Relaxed structures: F-43m AlSb(110) on P-4m2 CdZnTe2(112) [zincblende (110)]

2 cells of AlSb(110) on 1 of CdZnTe2(112), with [001] along [1-10]; the film is strained by +2.6% and +1.6% in the plane and −1.1% along its normal. The learned potential PET-MAD placed the film on the substrate, for up to three pairs of terminations. DFT then relaxed up to 6 Å on each side of the interface, with the rest of the substrate held and the rest of the film rigid, and the same atoms of each slab alone.

The strained slab of F-43m AlSb(110) alone (22 Al and 22 Sb atoms), relaxed in r2SCAN+rVV10:
44
Lattice="6.2657 0 0 0 8.9427 0 0 0 35.84" pbc="T T F"
Sb 1.597 4.463 6.929
Sb 1.597 8.935 6.93
Al 2.843 2.228 7.701
Al 2.843 6.699 7.701
Al 0.203 4.464 9.223
Al 0.203 8.935 9.223
Sb 4.933 2.228 9.318
Sb 4.933 6.699 9.318
Sb 1.747 4.463 11.44
Sb 1.747 8.934 11.44
Al 3.293 2.227 11.467
Al 3.293 6.699 11.467
Sb 4.897 2.225 13.608
Al 0.164 4.46 13.608
Sb 4.897 6.696 13.608
Al 0.164 8.932 13.608
Al 3.297 2.225 15.763
Sb 1.764 4.46 15.763
Al 3.297 6.696 15.763
Sb 1.764 8.932 15.763
Sb 4.897 2.225 17.918
Al 0.164 4.46 17.917
Sb 4.897 6.696 17.918
Al 0.164 8.932 17.917
Al 3.297 2.225 20.072
Sb 1.764 4.46 20.073
Al 3.297 6.696 20.072
Sb 1.764 8.932 20.073
Sb 4.897 2.225 22.228
Al 0.164 4.46 22.227
Sb 4.897 6.696 22.228
Al 0.164 8.932 22.227
Sb 1.744 0 24.394
Al 3.288 2.235 24.372
Sb 1.744 4.471 24.394
Al 3.288 6.707 24.372
Sb 4.937 2.241 26.511
Sb 4.937 6.713 26.511
Al 0.2 0.006 26.615
Al 0.2 4.477 26.615
Al 2.846 2.244 28.124
Al 2.846 6.715 28.124
Sb 1.61 0.007 28.89
Sb 1.61 4.479 28.89
